Relaxed structures: MgIn2P2

Films of MgIn2P2 with (10-10) faces were cut to different thicknesses. Each has the bulk's composition, and bare surfaces. Indices refer to the conventional cell of the ordered crystal (P63/mmc). The in-plane lattice was held at the bulk's, and all atoms relaxed.

MgIn2P2 (P63/mmc), relaxed in r2SCAN+D4:
{"group": "P6_3/mmc", "cell": {"a": 3.922, "c": 16.943}, "sites": [["In", "4f", "1/3", "2/3", 0.1676], ["Mg", "2a", 0, 0, 0], ["P", "4f", "1/3", "2/3", 0.5926]]}

The (10-10) surface of MgIn2P2 (P63/mmc), 6.8 Å film, relaxed in r2SCAN:
20
Lattice="3.9377 0 0 0 17.0029 0 0 0 18.6517" pbc="T T F"
In 0 0.681 5.508
In 0 7.82 5.508
P 0 10.149 6.865
P 0 15.355 6.865
Mg 1.969 8.908 8.071
Mg 1.969 16.596 8.071
P 0 1.533 8.211
P 0 6.968 8.211
In 0 11.298 9.183
In 0 14.206 9.183
In 1.969 2.797 9.469
In 1.969 5.705 9.469
P 1.969 10.035 10.441
P 1.969 15.47 10.441
Mg 0 0.407 10.581
Mg 0 8.094 10.581
P 1.969 1.648 11.787
P 1.969 6.853 11.787
In 1.969 9.183 13.143
In 1.969 16.322 13.143

The (10-10) surface of MgIn2P2 (P63/mmc), 6.8 Å film, relaxed in PBEsol:
20
Lattice="3.9153 0 0 0 16.8919 0 0 0 18.6517" pbc="T T F"
In 0 0.679 5.559
In 0 7.767 5.559
P 0 10.115 6.857
P 0 15.223 6.857
Mg 1.958 8.84 8.071
Mg 1.958 16.498 8.071
P 0 1.535 8.215
P 0 6.911 8.215
In 0 11.228 9.175
In 0 14.109 9.175
In 1.958 2.783 9.476
In 1.958 5.663 9.476
P 1.958 9.981 10.437
P 1.958 15.357 10.437
Mg 0 0.394 10.581
Mg 0 8.052 10.581
P 1.958 1.669 11.795
P 1.958 6.777 11.795
In 1.958 9.125 13.093
In 1.958 16.213 13.093

The (10-10) surface of MgIn2P2 (P63/mmc), 10.2 Å film, relaxed in r2SCAN:
30
Lattice="3.9377 0 0 0 17.0029 0 0 0 22.0427" pbc="T T F"
In 0 1.202 5.718
In 0 7.299 5.718
P 0 9.82 6.661
P 0 15.685 6.661
Mg 1.969 8.827 8.052
Mg 1.969 16.678 8.052
P 0 1.457 8.576
P 0 7.045 8.576
In 0 11.351 8.726
In 0 14.154 8.726
In 1.969 2.846 9.524
In 1.969 5.656 9.524
P 1.969 10.313 10.154
P 1.969 15.192 10.154
Mg 0 0 11.021
Mg 0 8.501 11.021
P 1.969 1.811 11.889
P 1.969 6.69 11.889
In 1.969 11.347 12.519
In 1.969 14.157 12.519
In 0 2.849 13.316
In 0 5.652 13.316
P 0 9.958 13.467
P 0 15.546 13.467
Mg 1.969 0.325 13.99
Mg 1.969 8.176 13.99
P 0 1.318 15.382
P 0 7.183 15.382
In 0 9.703 16.324
In 0 15.801 16.324

The (10-10) surface of MgIn2P2 (P63/mmc), 10.2 Å film, relaxed in PBEsol:
30
Lattice="3.9153 0 0 0 16.8919 0 0 0 22.0427" pbc="T T F"
In 0 1.187 5.764
In 0 7.259 5.764
P 0 9.796 6.658
P 0 15.542 6.658
Mg 1.958 8.769 8.046
Mg 1.958 16.568 8.046
P 0 1.443 8.584
P 0 7.003 8.584
In 0 11.276 8.748
In 0 14.062 8.748
In 1.958 2.829 9.528
In 1.958 5.616 9.528
P 1.958 10.241 10.167
P 1.958 15.096 10.167
Mg 0 0 11.021
Mg 0 8.446 11.021
P 1.958 1.795 11.876
P 1.958 6.65 11.876
In 1.958 11.275 12.515
In 1.958 14.062 12.515
In 0 2.83 13.294
In 0 5.616 13.294
P 0 9.889 13.459
P 0 15.449 13.459
Mg 1.958 0.324 13.997
Mg 1.958 8.122 13.997
P 0 1.35 15.385
P 0 7.096 15.385
In 0 9.633 16.279
In 0 15.705 16.279

The (10-10) surface of MgIn2P2 (P63/mmc), 10.2 Å film, relaxed in r2SCAN+D4:
30
Lattice="3.9216 0 0 0 16.9432 0 0 0 22.0427" pbc="T T F"
In 0 1.208 5.727
In 0 7.264 5.727
P 0 9.797 6.655
P 0 15.618 6.655
Mg 1.961 8.793 8.056
Mg 1.961 16.622 8.056
P 0 1.456 8.577
P 0 7.016 8.577
In 0 11.311 8.729
In 0 14.104 8.729
In 1.961 2.837 9.532
In 1.961 5.634 9.532
P 1.961 10.271 10.156
P 1.961 15.144 10.156
Mg 0 0 11.021
Mg 0 8.472 11.021
P 1.961 1.8 11.887
P 1.961 6.672 11.887
In 1.961 11.309 12.511
In 1.961 14.106 12.511
In 0 2.839 13.314
In 0 5.633 13.314
P 0 9.927 13.465
P 0 15.488 13.465
Mg 1.961 0.321 13.987
Mg 1.961 8.15 13.987
P 0 1.325 15.388
P 0 7.147 15.388
In 0 9.68 16.315
In 0 15.735 16.315

The (10-10) surface of MgIn2P2 (P63/mmc), 13.6 Å film, relaxed in r2SCAN:
40
Lattice="3.9377 0 0 0 17.0029 0 0 0 25.4337" pbc="T T F"
In 0 1.384 5.762
In 0 7.118 5.762
P 0 9.701 6.567
P 0 15.803 6.567
Mg 1.969 8.735 7.995
Mg 1.969 16.77 7.995
In 0 11.337 8.547
In 0 14.167 8.547
P 0 1.546 8.632
P 0 6.956 8.632
In 1.969 2.816 9.744
In 1.969 5.686 9.744
P 1.969 10.324 10.016
P 1.969 15.18 10.016
Mg 0 8.562 10.9
Mg 0 16.942 10.9
P 1.969 1.525 12.03
P 1.969 6.977 12.03
In 1.969 11.361 12.368
In 1.969 14.143 12.368
In 0 2.86 13.066
In 0 5.642 13.066
P 0 10.026 13.404
P 0 15.478 13.404
Mg 1.969 0.061 14.533
Mg 1.969 8.441 14.533
P 0 1.823 15.418
P 0 6.679 15.418
In 0 11.317 15.69
In 0 14.187 15.69
P 1.969 10.047 16.801
P 1.969 15.457 16.801
In 1.969 2.835 16.886
In 1.969 5.666 16.886
Mg 0 0.233 17.439
Mg 0 8.268 17.439
P 1.969 1.2 18.867
P 1.969 7.302 18.867
In 1.969 9.885 19.672
In 1.969 15.619 19.672

The (10-10) surface of MgIn2P2 (P63/mmc), 13.6 Å film, relaxed in PBEsol:
40
Lattice="3.9153 0 0 0 16.8919 0 0 0 25.4337" pbc="T T F"
In 0 1.396 5.839
In 0 7.05 5.839
P 0 9.637 6.589
P 0 15.701 6.589
Mg 1.958 8.667 8.024
Mg 1.958 16.67 8.024
In 0 11.265 8.561
In 0 14.073 8.561
P 0 1.539 8.673
P 0 6.907 8.673
In 1.958 2.8 9.805
In 1.958 5.646 9.805
P 1.958 10.287 10.035
P 1.958 15.051 10.035
Mg 0 8.532 10.887
Mg 0 16.805 10.887
P 1.958 1.463 12.056
P 1.958 6.983 12.056
In 1.958 11.283 12.4
In 1.958 14.055 12.4
In 0 2.837 13.034
In 0 5.609 13.034
P 0 9.909 13.378
P 0 15.429 13.378
Mg 1.958 0.086 14.546
Mg 1.958 8.359 14.546
P 0 1.841 15.399
P 0 6.605 15.399
In 0 11.246 15.629
In 0 14.092 15.629
P 1.958 9.985 16.76
P 1.958 15.353 16.76
In 1.958 2.819 16.873
In 1.958 5.627 16.873
Mg 0 0.222 17.41
Mg 0 8.224 17.41
P 1.958 1.191 18.845
P 1.958 7.255 18.845
In 1.958 9.842 19.594
In 1.958 15.496 19.594

The (10-10) surface of MgIn2P2 (P63/mmc), 13.6 Å film, relaxed in r2SCAN+D4:
40
Lattice="3.9216 0 0 0 16.9432 0 0 0 25.4337" pbc="T T F"
In 0 1.393 5.78
In 0 7.078 5.78
P 0 9.665 6.577
P 0 15.749 6.577
Mg 1.961 8.7 8.011
Mg 1.961 16.715 8.011
P 0 1.543 8.644
P 0 6.929 8.644
In 0 11.298 8.556
In 0 14.117 8.556
In 1.961 2.809 9.76
In 1.961 5.663 9.76
P 1.961 10.289 10.025
P 1.961 15.126 10.025
Mg 0 8.537 10.908
Mg 0 16.877 10.908
P 1.961 1.51 12.034
P 1.961 6.962 12.034
In 1.961 11.322 12.372
In 1.961 14.093 12.372
In 0 2.85 13.062
In 0 5.622 13.062
P 0 9.981 13.399
P 0 15.433 13.399
Mg 1.961 0.066 14.526
Mg 1.961 8.406 14.526
P 0 1.817 15.409
P 0 6.654 15.409
In 0 11.28 15.674
In 0 14.135 15.674
P 1.961 10.014 16.789
P 1.961 15.4 16.789
In 1.961 2.826 16.878
In 1.961 5.646 16.878
Mg 0 0.228 17.423
Mg 0 8.243 17.423
P 1.961 1.194 18.856
P 1.961 7.278 18.856
In 1.961 9.865 19.653
In 1.961 15.55 19.653
